Relaxed structures from a DFT study of the fcc Ir(111) / 3 atomic planes of N-terminated rock-salt TiN(111) / fcc Ir(111) junction

They can include metastable forms and reference structures, such as a clean host or a free molecule. Learned potentials proposed many of the starting structures, and made any amorphous part.

The stack (Ir158N26Ti13), relaxed in r2SCAN under constraints:
197
Lattice="10.8468 0 0 -5.4234 9.3936 0 0 0 37" pbc="T T F"
Ir 0.441 1.039 6.5
Ir 3.152 1.039 6.5
Ir 5.864 1.039 6.5
Ir 8.576 1.039 6.5
Ir -0.915 3.388 6.5
Ir 1.796 3.388 6.5
Ir 4.508 3.388 6.5
Ir 7.22 3.388 6.5
Ir -2.271 5.736 6.5
Ir 0.441 5.736 6.5
Ir 3.152 5.736 6.5
Ir 5.864 5.736 6.5
Ir -3.627 8.084 6.5
Ir -0.915 8.084 6.5
Ir 1.796 8.084 6.5
Ir 4.508 8.084 6.5
Ir 1.796 0.256 8.723
Ir 4.508 0.256 8.723
Ir 7.22 0.256 8.723
Ir 9.932 0.256 8.723
Ir 0.441 2.605 8.723
Ir 3.152 2.605 8.723
Ir 5.864 2.605 8.723
Ir 8.576 2.605 8.723
Ir -0.915 4.953 8.723
Ir 1.796 4.953 8.723
Ir 4.508 4.953 8.723
Ir 7.22 4.953 8.723
Ir -2.271 7.302 8.723
Ir 0.441 7.302 8.723
Ir 3.152 7.302 8.723
Ir 5.864 7.302 8.723
Ir -0.92 1.814 10.927
Ir 1.794 1.818 10.946
Ir 4.503 1.829 10.935
Ir 7.22 1.82 10.921
Ir -2.281 4.165 10.915
Ir 0.431 4.16 10.94
Ir 3.144 4.178 10.908
Ir 5.865 4.183 10.904
Ir -3.617 6.513 10.916
Ir -0.916 6.519 10.915
Ir 1.793 6.524 10.915
Ir 4.51 6.525 10.916
Ir -4.976 8.867 10.948
Ir -2.271 8.865 10.932
Ir 0.437 8.867 10.935
Ir 3.152 8.874 10.925
Ir 5.9 1.048 13.144
Ir 4.507 3.386 13.12
Ir 7.232 3.408 13.118
Ir -2.295 5.747 13.131
Ir 3.131 5.744 13.131
Ir 5.866 5.709 13.141
Ir 0.425 5.762 13.135
Ir 0.457 1.028 13.188
Ir 8.612 1.037 13.187
Ir 3.152 1.051 13.161
Ir -0.923 3.395 13.164
Ir 1.782 3.387 13.157
Ir -3.638 8.062 13.181
Ir -0.931 8.1 13.172
Ir 1.805 8.098 13.169
Ir 4.505 8.056 13.16
Ir 5.906 2.672 15.246
Ir 4.594 0.356 15.329
Ir 4.433 4.894 15.281
Ir -0.976 4.999 15.268
Ir 1.692 4.991 15.309
Ir 5.848 7.151 15.31
Ir 10.015 0.109 15.376
Ir 7.335 0.262 15.405
Ir 3.163 2.658 15.433
Ir 8.583 2.669 15.412
Ir 3.148 7.243 15.392
Ir 0.442 7.39 15.369
Ir 1.868 0.159 15.465
Ir 0.336 2.602 15.476
Ir -2.294 7.287 15.464
N 1.801 1.819 16.686
N 6.994 3.324 16.763
N -1.993 5.731 16.844
N 3.867 4.012 17.048
N -0.994 2.595 17.057
N -2.8 8.508 17.096
N 4.65 1.109 17.199
N 1.149 4.798 17.221
N 5.936 6.469 17.177
N 0.323 7.744 17.329
N 5.013 9.217 17.342
N 7.729 0.297 17.369
N 3.112 7.051 17.391
Ti 6.474 1.665 17.891
Ti 5.616 4.648 17.945
Ti -0.307 6.016 17.905
Ti 8.471 3.869 17.988
Ti 1.238 0.222 18.16
Ti -0.995 8.82 18.213
Ti 3.71 2.466 18.281
Ti 0.503 3.288 18.332
Ti 2.696 5.349 18.32
Ti -3.196 6.738 18.267
Ti 4.754 7.409 18.463
Ti 9.317 0.99 18.566
Ti 1.88 8.166 18.551
N 8.07 2.359 19.114
N 5.351 2.853 19.114
N -0.766 4.484 19.119
N 7.226 4.995 19.083
N -1.548 7.185 19.181
N 0.301 1.566 19.25
N 4.458 5.604 19.281
N 5.949 0.097 19.427
N 2.331 3.544 19.38
N -4.346 8.066 19.411
N 1.464 6.314 19.599
N 3.389 8.733 19.716
N 3.16 0.833 19.765
Ir 1.791 0.004 21.028
Ir 4.613 0.048 20.998
Ir 3.088 2.491 21
Ir 1.816 4.762 20.989
Ir 7.221 0.006 21.063
Ir 0.351 2.302 21.128
Ir 8.468 2.402 21.072
Ir 5.781 2.555 21.078
Ir -0.915 4.672 21.104
Ir 7.225 4.81 21.077
Ir 4.523 4.907 21.147
Ir -2.146 7.052 21.106
Ir 0.505 7.034 21.168
Ir 5.939 7.16 21.175
Ir 4.476 9.386 21.223
Ir 1.799 1.61 23.298
Ir 4.494 1.633 23.273
Ir 7.182 1.625 23.279
Ir 9.897 1.613 23.321
Ir -2.277 3.955 23.296
Ir 0.457 3.952 23.284
Ir 3.163 3.99 23.279
Ir 5.867 4.001 23.296
Ir -3.6 6.312 23.32
Ir -0.899 6.285 23.312
Ir 1.818 6.312 23.313
Ir 4.506 6.347 23.315
Ir 3.14 8.649 23.344
Ir -4.975 8.666 23.34
Ir -2.253 8.665 23.295
Ir 0.449 8.655 23.296
Ir 0.449 0.831 25.524
Ir 3.158 0.842 25.513
Ir 5.869 0.842 25.531
Ir 8.576 0.84 25.539
Ir -0.909 3.188 25.526
Ir 1.799 3.189 25.526
Ir 4.503 3.188 25.51
Ir 7.22 3.181 25.536
Ir -2.269 5.531 25.544
Ir 0.442 5.535 25.54
Ir 3.142 5.542 25.536
Ir 5.864 5.532 25.539
Ir -3.616 7.876 25.55
Ir -0.905 7.89 25.512
Ir 1.808 7.888 25.543
Ir 4.51 7.87 25.554
Ir 1.799 0.055 27.734
Ir 4.511 0.055 27.734
Ir 7.222 0.055 27.734
Ir 9.934 0.055 27.734
Ir 0.443 2.404 27.734
Ir 3.155 2.404 27.734
Ir 5.866 2.404 27.734
Ir 8.578 2.404 27.734
Ir -0.913 4.752 27.734
Ir 1.799 4.752 27.734
Ir 4.511 4.752 27.734
Ir 7.222 4.752 27.734
Ir -2.269 7.101 27.734
Ir 0.443 7.101 27.734
Ir 3.155 7.101 27.734
Ir 5.866 7.101 27.734
Ir -0.913 1.621 29.957
Ir 1.799 1.621 29.957
Ir 4.511 1.621 29.957
Ir 7.222 1.621 29.957
Ir -2.269 3.969 29.957
Ir 0.443 3.969 29.957
Ir 3.155 3.969 29.957
Ir 5.866 3.969 29.957
Ir -3.625 6.318 29.957
Ir -0.913 6.318 29.957
Ir 1.799 6.318 29.957
Ir 4.511 6.318 29.957
Ir -4.98 8.666 29.957
Ir -2.269 8.666 29.957
Ir 0.443 8.666 29.957
Ir 3.155 8.666 29.957

The stack (Ir158N26Ti13), relaxed in r2SCAN under constraints:
197
Lattice="10.8468 0 0 -5.4234 9.3936 0 0 0 37" pbc="T T F"
Ir 0 1.566 6.5
Ir 2.712 1.566 6.5
Ir 5.423 1.566 6.5
Ir 8.135 1.566 6.5
Ir -1.356 3.914 6.5
Ir 1.356 3.914 6.5
Ir 4.068 3.914 6.5
Ir 6.779 3.914 6.5
Ir -2.712 6.262 6.5
Ir 0 6.262 6.5
Ir 2.712 6.262 6.5
Ir 5.423 6.262 6.5
Ir -4.068 8.611 6.5
Ir -1.356 8.611 6.5
Ir 1.356 8.611 6.5
Ir 4.068 8.611 6.5
Ir 1.356 0.783 8.723
Ir 4.068 0.783 8.723
Ir 6.779 0.783 8.723
Ir 9.491 0.783 8.723
Ir 0 3.131 8.723
Ir 2.712 3.131 8.723
Ir 5.423 3.131 8.723
Ir 8.135 3.131 8.723
Ir -1.356 5.48 8.723
Ir 1.356 5.48 8.723
Ir 4.068 5.48 8.723
Ir 6.779 5.48 8.723
Ir -2.712 7.828 8.723
Ir 0 7.828 8.723
Ir 2.712 7.828 8.723
Ir 5.423 7.828 8.723
Ir -0.002 0.004 10.927
Ir 2.705 0.005 10.937
Ir 8.144 0.005 10.931
Ir 1.356 2.334 10.908
Ir 4.07 2.341 10.941
Ir 6.783 2.343 10.934
Ir -1.351 2.356 10.913
Ir -0.001 4.688 10.917
Ir 2.705 4.69 10.921
Ir 5.422 4.702 10.913
Ir 8.13 4.699 10.922
Ir 1.346 7.046 10.92
Ir 4.059 7.047 10.949
Ir -4.075 7.058 10.925
Ir -1.362 7.054 10.928
Ir 0.002 9.386 10.931
Ir 8.132 1.534 13.144
Ir 5.408 1.559 13.142
Ir -1.382 3.882 13.122
Ir 1.327 3.928 13.122
Ir -2.696 6.255 13.149
Ir -0.019 6.282 13.127
Ir 2.703 6.279 13.144
Ir 1.346 8.59 13.142
Ir 0.003 1.562 13.178
Ir 2.721 1.593 13.171
Ir 4.059 3.949 13.153
Ir 6.753 3.913 13.157
Ir 5.445 6.269 13.177
Ir -4.029 8.627 13.176
Ir -1.331 8.614 13.169
Ir 4.089 8.596 13.178
Ir 1.319 5.543 15.248
Ir 6.705 0.752 15.268
Ir 8.056 3.032 15.317
Ir 2.66 3.27 15.331
Ir -1.374 5.394 15.302
Ir -2.582 7.74 15.307
Ir 1.442 0.836 15.445
Ir -0.07 3.161 15.417
Ir 5.355 3.168 15.362
Ir 6.82 5.439 15.394
Ir 4.106 5.578 15.403
Ir 5.608 7.816 15.375
Ir 2.691 7.852 15.43
Ir 9.474 0.689 15.461
Ir 4.045 0.787 15.473
N 0.006 1.578 16.678
N 5.577 0.226 16.85
N 1.304 6.801 16.781
N 3.339 8.941 17.044
N 2.759 0.899 17.094
N -0.838 4.464 17.052
N 7.968 2.503 17.242
N 2.067 3.659 17.229
N -1.926 7.438 17.158
N 5.011 3.243 17.332
N 6.055 8.046 17.339
N 6.986 5.308 17.391
N 4.297 5.93 17.374
Ti 6.182 1.826 17.915
Ti 2.486 5.53 17.904
Ti -0.522 6.281 17.98
Ti 1.576 8.355 17.997
Ti 1.124 0.257 18.18
Ti 3.426 2.627 18.196
Ti -1.307 9.087 18.229
Ti 0.409 3.549 18.271
Ti 8.93 1.19 18.366
Ti 8.244 4.102 18.357
Ti -3.353 6.908 18.441
Ti 5.41 4.804 18.557
Ti 4.493 7.648 18.56
N 7.262 0.665 19.134
N 0.906 5.144 19.125
N 2.686 7.253 19.118
N -0.022 7.846 19.094
N 10.324 0.137 19.234
N 4.544 1.321 19.178
N -1.95 5.774 19.308
N -1.198 2.9 19.39
N 3.607 4.267 19.447
N -3.049 8.733 19.414
N 6.803 3.518 19.614
N 5.676 6.402 19.702
N 1.557 2.218 19.793
Ir 0.119 2.96 21.029
Ir 8.355 2.99 20.991
Ir 2.932 3.091 21.023
Ir 9.736 0.522 21.133
Ir 1.621 0.631 21.055
Ir 7.043 0.621 21.119
Ir 4.376 0.772 21.113
Ir 4.27 5.346 21.058
Ir 1.357 5.371 21.089
Ir 2.874 7.611 21.084
Ir 0.154 7.744 21.086
Ir 5.699 3.049 21.178
Ir -1.297 5.445 21.16
Ir 5.656 7.649 21.231
Ir -2.498 7.795 21.164
Ir -1.169 2.2 23.298
Ir 1.551 2.228 23.294
Ir 6.991 2.228 23.323
Ir 4.263 2.254 23.313
Ir -2.542 4.57 23.301
Ir 0.156 4.557 23.292
Ir 2.883 4.591 23.3
Ir 5.631 4.584 23.314
Ir -3.854 6.904 23.342
Ir -1.178 6.931 23.32
Ir 1.526 6.913 23.296
Ir 4.27 6.907 23.33
Ir 2.914 9.237 23.314
Ir -2.493 9.3 23.347
Ir 0.217 9.277 23.303
Ir -5.199 9.258 23.354
Ir 5.612 1.447 25.535
Ir 8.327 1.449 25.527
Ir -1.155 3.785 25.532
Ir 1.551 3.786 25.542
Ir 4.252 3.785 25.537
Ir 6.97 3.794 25.534
Ir -2.513 6.128 25.539
Ir 0.2 6.126 25.543
Ir 2.913 6.137 25.521
Ir 5.628 6.131 25.542
Ir -1.158 8.484 25.545
Ir 4.268 8.494 25.549
Ir 2.9 1.432 25.554
Ir 0.194 1.455 25.562
Ir -3.873 8.493 25.555
Ir 1.549 8.484 25.553
Ir 1.55 0.659 27.745
Ir 4.261 0.659 27.745
Ir 6.973 0.659 27.745
Ir 9.685 0.659 27.745
Ir 0.194 3.007 27.745
Ir 2.906 3.007 27.745
Ir 5.617 3.007 27.745
Ir 8.329 3.007 27.745
Ir -1.162 5.356 27.745
Ir 1.55 5.356 27.745
Ir 4.261 5.356 27.745
Ir 6.973 5.356 27.745
Ir -2.518 7.704 27.745
Ir 0.194 7.704 27.745
Ir 2.906 7.704 27.745
Ir 5.617 7.704 27.745
Ir -1.162 2.224 29.968
Ir 1.55 2.224 29.968
Ir 4.261 2.224 29.968
Ir 6.973 2.224 29.968
Ir -2.518 4.573 29.968
Ir 0.194 4.573 29.968
Ir 2.906 4.573 29.968
Ir 5.617 4.573 29.968
Ir -3.874 6.921 29.968
Ir -1.162 6.921 29.968
Ir 1.55 6.921 29.968
Ir 4.261 6.921 29.968
Ir -5.23 9.27 29.968
Ir -2.518 9.27 29.968
Ir 0.194 9.27 29.968
Ir 2.906 9.27 29.968

The stack (Ir157N26Ti13), relaxed in r2SCAN under constraints:
196
Lattice="10.8468 0 0 -5.4234 9.3936 0 0 0 37" pbc="T T F"
Ir 1.29 1.888 6.5
Ir 4.002 1.888 6.5
Ir 6.713 1.888 6.5
Ir 9.425 1.888 6.5
Ir -0.066 4.236 6.5
Ir 2.646 4.236 6.5
Ir 5.358 4.236 6.5
Ir 8.069 4.236 6.5
Ir -1.422 6.585 6.5
Ir 1.29 6.585 6.5
Ir 4.002 6.585 6.5
Ir 6.713 6.585 6.5
Ir -2.777 8.933 6.5
Ir -0.066 8.933 6.5
Ir 2.646 8.933 6.5
Ir 5.358 8.933 6.5
Ir -0.066 1.105 8.723
Ir 2.646 1.105 8.723
Ir 5.358 1.105 8.723
Ir 8.069 1.105 8.723
Ir -1.422 3.454 8.723
Ir 1.29 3.454 8.723
Ir 4.002 3.454 8.723
Ir 6.713 3.454 8.723
Ir -2.777 5.802 8.723
Ir -0.066 5.802 8.723
Ir 2.646 5.802 8.723
Ir 5.358 5.802 8.723
Ir -4.133 8.15 8.723
Ir -1.422 8.15 8.723
Ir 1.29 8.15 8.723
Ir 4.002 8.15 8.723
Ir 1.296 0.319 10.926
Ir 4.002 0.326 10.919
Ir 6.723 0.316 10.907
Ir 9.429 0.317 10.916
Ir -0.062 2.671 10.913
Ir 2.645 2.674 10.934
Ir 5.366 2.673 10.936
Ir 8.08 2.673 10.91
Ir -1.429 5.031 10.939
Ir 1.287 5.019 10.914
Ir 3.998 5.017 10.932
Ir 6.71 5.022 10.948
Ir -2.784 7.375 10.926
Ir -0.067 7.379 10.917
Ir 2.636 7.36 10.918
Ir 5.352 7.357 10.946
Ir 3.989 1.858 13.141
Ir 6.712 1.888 13.123
Ir 9.438 1.907 13.133
Ir -0.04 4.239 13.138
Ir 1.308 6.603 13.129
Ir -0.058 8.915 13.122
Ir 2.625 8.941 13.138
Ir 1.292 1.879 13.169
Ir 2.659 4.245 13.175
Ir 5.362 4.234 13.166
Ir 8.072 4.25 13.157
Ir -1.411 6.589 13.159
Ir 3.988 6.603 13.185
Ir 6.697 6.578 13.179
Ir -2.798 8.908 13.181
Ir 5.336 8.951 13.157
Ir 5.388 1.039 15.251
Ir 8.056 1.195 15.28
Ir 4.037 3.333 15.317
Ir -1.344 3.534 15.321
Ir 0 5.834 15.266
Ir 3.886 8.228 15.306
Ir 2.586 1.016 15.397
Ir -0.114 1.153 15.384
Ir 1.364 3.413 15.394
Ir -4.289 8.14 15.361
Ir -1.393 8.115 15.412
Ir 6.762 3.409 15.455
Ir 2.657 5.808 15.478
Ir 5.255 5.767 15.493
Ir -2.741 5.88 15.471
N 6.721 5.004 16.707
N 1.127 6.348 16.828
N -0.048 9.169 16.76
N 7.569 2.154 17.042
N -2.091 7.044 17.048
N 3.95 5.674 17.113
N 3.084 8.534 17.066
N 4.63 2.908 17.177
N -1.251 4.122 17.24
N 6.031 7.824 17.273
N 2.393 0.674 17.353
N -0.27 1.369 17.358
N 1.72 3.329 17.36
Ti 4.2 1.059 17.884
Ti 0.548 4.755 17.902
Ti 7.236 0.336 17.984
Ti -0.307 7.638 18.016
Ti 4.691 9.054 18.196
Ti 9.298 2.5 18.343
Ti 6.263 3.087 18.3
Ti 3.338 3.922 18.28
Ti -2.25 5.448 18.35
Ti 2.604 6.917 18.255
Ti 5.481 6.207 18.368
Ti -3.275 8.321 18.437
Ti 1.302 1.786 18.671
N 5.804 1.461 19.114
N -0.57 5.937 19.119
N 1.3 8.147 19.078
N -1.448 8.735 19.103
N 8.677 0.817 19.246
N 2.145 5.266 19.183
N -3.651 6.5 19.324
N 4.267 7.336 19.341
N 3.135 2.294 19.421
N 7.93 3.744 19.398
N 0.827 0.016 19.48
N -0.069 3.058 19.633
N 5.203 4.404 19.594
Ir -1.565 3.595 20.986
Ir 3.903 3.675 21.018
Ir 6.636 3.726 20.975
Ir 8.118 1.14 21.116
Ir 5.423 1.289 21.086
Ir 1.103 3.586 21.135
Ir 2.427 5.894 21.079
Ir -0.272 6.012 21.093
Ir -2.975 6.131 21.149
Ir 3.962 8.147 21.115
Ir 1.226 8.275 21.064
Ir -1.49 8.444 21.066
Ir 2.674 1.384 21.151
Ir -4.226 8.502 21.164
Ir 7.999 2.826 23.239
Ir 3.94 5.21 23.22
Ir 1.219 0.538 23.304
Ir 3.966 0.525 23.297
Ir 6.668 0.48 23.271
Ir 9.382 0.482 23.274
Ir -0.16 2.835 23.284
Ir 2.569 2.881 23.292
Ir 5.3 2.884 23.261
Ir -1.539 5.195 23.262
Ir 1.172 5.2 23.287
Ir 6.621 5.21 23.272
Ir 2.579 7.516 23.273
Ir 5.297 7.54 23.262
Ir -2.852 7.588 23.304
Ir -0.153 7.558 23.278
Ir 1.21 2.064 25.519
Ir 3.929 2.076 25.511
Ir 6.642 2.079 25.48
Ir 9.358 2.077 25.506
Ir -0.141 4.418 25.512
Ir 2.567 4.414 25.492
Ir 5.279 4.425 25.491
Ir 7.993 4.42 25.5
Ir -1.495 6.76 25.509
Ir 1.216 6.77 25.508
Ir 3.926 6.766 25.509
Ir 6.629 6.768 25.502
Ir -2.853 9.121 25.517
Ir -0.137 9.117 25.523
Ir 2.576 9.116 25.509
Ir 5.278 9.117 25.507
Ir -0.142 1.29 27.707
Ir 2.57 1.29 27.707
Ir 5.281 1.29 27.707
Ir 7.993 1.29 27.707
Ir -1.498 3.638 27.707
Ir 1.214 3.638 27.707
Ir 3.926 3.638 27.707
Ir 6.637 3.638 27.707
Ir -2.854 5.986 27.707
Ir -0.142 5.986 27.707
Ir 2.57 5.986 27.707
Ir 5.281 5.986 27.707
Ir -4.21 8.335 27.707
Ir -1.498 8.335 27.707
Ir 1.214 8.335 27.707
Ir 3.926 8.335 27.707
Ir 1.214 0.507 29.93
Ir 3.926 0.507 29.93
Ir 6.637 0.507 29.93
Ir 9.349 0.507 29.93
Ir -0.142 2.855 29.93
Ir 2.57 2.855 29.93
Ir 5.281 2.855 29.93
Ir 7.993 2.855 29.93
Ir -1.498 5.204 29.93
Ir 1.214 5.204 29.93
Ir 3.926 5.204 29.93
Ir 6.637 5.204 29.93
Ir -2.854 7.552 29.93
Ir -0.142 7.552 29.93
Ir 2.57 7.552 29.93
Ir 5.281 7.552 29.93

The stack (Ir159N26Ti13), relaxed in r2SCAN under constraints:
198
Lattice="10.8468 0 0 -5.4234 9.3936 0 0 0 37" pbc="T T F"
Ir 0 1.566 6.5
Ir 2.712 1.566 6.5
Ir 5.423 1.566 6.5
Ir 8.135 1.566 6.5
Ir -1.356 3.914 6.5
Ir 1.356 3.914 6.5
Ir 4.068 3.914 6.5
Ir 6.779 3.914 6.5
Ir -2.712 6.262 6.5
Ir 0 6.262 6.5
Ir 2.712 6.262 6.5
Ir 5.423 6.262 6.5
Ir -4.068 8.611 6.5
Ir -1.356 8.611 6.5
Ir 1.356 8.611 6.5
Ir 4.068 8.611 6.5
Ir 1.356 0.783 8.723
Ir 4.068 0.783 8.723
Ir 6.779 0.783 8.723
Ir 9.491 0.783 8.723
Ir 0 3.131 8.723
Ir 2.712 3.131 8.723
Ir 5.423 3.131 8.723
Ir 8.135 3.131 8.723
Ir -1.356 5.48 8.723
Ir 1.356 5.48 8.723
Ir 4.068 5.48 8.723
Ir 6.779 5.48 8.723
Ir -2.712 7.828 8.723
Ir 0 7.828 8.723
Ir 2.712 7.828 8.723
Ir 5.423 7.828 8.723
Ir 0.009 0.003 10.939
Ir 2.72 0 10.92
Ir 8.133 0.004 10.928
Ir 1.354 2.348 10.949
Ir 6.773 2.346 10.916
Ir 9.486 2.34 10.919
Ir 4.059 2.356 10.939
Ir -0.005 4.687 10.94
Ir 2.705 4.705 10.92
Ir 5.419 4.71 10.915
Ir 8.124 4.688 10.914
Ir -4.056 7.042 10.914
Ir -1.353 7.042 10.916
Ir 1.359 7.044 10.929
Ir 4.067 7.051 10.916
Ir -0.005 9.391 10.928
Ir 5.446 1.57 13.143
Ir 6.792 3.932 13.127
Ir 5.432 6.242 13.126
Ir -2.732 6.265 13.127
Ir -0.015 6.281 13.143
Ir 4.058 8.588 13.143
Ir 0.007 1.56 13.165
Ir 2.711 1.577 13.165
Ir 8.15 1.57 13.167
Ir -1.367 3.917 13.153
Ir 1.346 3.91 13.165
Ir 4.074 3.922 13.152
Ir 2.707 6.247 13.167
Ir -4.065 8.601 13.153
Ir -1.368 8.623 13.167
Ir 1.355 8.611 13.164
Ir 9.54 0.673 15.333
Ir 4.138 0.881 15.333
Ir 5.47 3.171 15.266
Ir -1.414 5.501 15.266
Ir 1.237 5.493 15.333
Ir 5.433 7.766 15.265
Ir 6.853 0.767 15.385
Ir 8.142 3.16 15.417
Ir 4.087 5.457 15.417
Ir -2.74 7.821 15.418
Ir 2.661 7.771 15.385
Ir -0.023 7.901 15.386
Ir 1.426 0.714 15.473
Ir -0.095 3.105 15.473
Ir 2.734 3.226 15.473
N 1.355 2.348 16.709
N 6.58 3.726 16.793
N -2.45 6.186 16.792
N 5.359 6.529 16.794
N -1.434 3.048 17.073
N 3.353 4.415 17.074
N -3.278 8.978 17.073
N 10.113 0.298 17.226
N 4.175 1.564 17.225
N 0.622 5.184 17.225
N 2.457 7.482 17.35
N 7.204 0.736 17.35
N -0.174 8.222 17.351
Ti 5.982 2.103 17.925
Ti -0.747 6.48 17.925
Ti 4.252 7.857 17.926
Ti 8.005 4.276 18.101
Ti 5.122 5.019 18.099
Ti -3.64 7.144 18.099
Ti 8.83 1.372 18.26
Ti 2.195 5.758 18.265
Ti -1.536 9.311 18.268
Ti 0.876 0.522 18.387
Ti 3.176 2.848 18.386
Ti 0.012 3.678 18.387
Ti 1.355 8.611 18.714
N 7.651 2.742 19.15
N 6.778 5.48 19.075
N 4.865 3.298 19.156
N -1.222 4.915 19.157
N 3.971 6.093 19.15
N -2.135 7.604 19.15
N 5.846 8.228 19.157
N -0.333 1.915 19.45
N 5.495 0.627 19.457
N 2.572 1.106 19.45
N 1.822 4.025 19.451
N 0.776 6.796 19.458
N 3.217 9.016 19.456
Ir 4.081 0.735 20.963
Ir 9.441 0.797 20.961
Ir 1.391 5.515 20.962
Ir 7.999 3.085 21.11
Ir 5.307 3.202 21.128
Ir -1.36 5.344 21.128
Ir 6.778 5.48 21.08
Ir 4.093 5.621 21.111
Ir -2.604 7.735 21.111
Ir 5.539 7.893 21.128
Ir 1.482 0.793 21.18
Ir 6.653 0.782 21.185
Ir -0.056 3.016 21.18
Ir 2.639 3.234 21.18
Ir 0.063 7.72 21.187
Ir 2.773 7.938 21.186
Ir 0.016 0.018 23.321
Ir 8.136 0.036 23.338
Ir 4.043 2.355 23.321
Ir 6.733 2.363 23.337
Ir 9.457 2.351 23.338
Ir 0.006 4.673 23.321
Ir 2.728 4.725 23.338
Ir 5.42 4.722 23.313
Ir 8.115 4.683 23.313
Ir -4.047 7.037 23.313
Ir -1.345 6.999 23.337
Ir 1.384 7.026 23.339
Ir 4.101 7.079 23.337
Ir -2.698 9.364 23.34
Ir -0.033 9.379 23.337
Ir 1.355 2.348 23.376
Ir 8.136 1.559 25.545
Ir 2.704 6.264 25.547
Ir -1.351 8.615 25.546
Ir -0.002 1.564 25.56
Ir 2.714 1.566 25.56
Ir 5.428 1.568 25.574
Ir -1.357 3.917 25.557
Ir 1.354 3.917 25.56
Ir 4.068 3.912 25.557
Ir 6.776 3.915 25.566
Ir -2.713 6.261 25.565
Ir -0.005 6.265 25.573
Ir 5.423 6.264 25.565
Ir -4.072 8.611 25.556
Ir 1.354 8.611 25.564
Ir 4.065 8.605 25.573
Ir 1.354 0.783 27.763
Ir 4.066 0.783 27.763
Ir 6.778 0.783 27.763
Ir 9.489 0.783 27.763
Ir -0.002 3.131 27.763
Ir 2.71 3.131 27.763
Ir 5.422 3.131 27.763
Ir 8.133 3.131 27.763
Ir -1.358 5.48 27.763
Ir 1.354 5.48 27.763
Ir 4.066 5.48 27.763
Ir 6.778 5.48 27.763
Ir -2.713 7.828 27.763
Ir -0.002 7.828 27.763
Ir 2.71 7.828 27.763
Ir 5.422 7.828 27.763
Ir 2.71 0 29.986
Ir 5.422 0 29.986
Ir 8.133 0 29.986
Ir 10.845 0 29.986
Ir 1.354 2.349 29.986
Ir 4.066 2.349 29.986
Ir 6.778 2.349 29.986
Ir 9.489 2.349 29.986
Ir -0.002 4.697 29.986
Ir 2.71 4.697 29.986
Ir 5.422 4.697 29.986
Ir 8.133 4.697 29.986
Ir -1.357 7.045 29.986
Ir 1.354 7.045 29.986
Ir 4.066 7.045 29.986
Ir 6.778 7.045 29.986
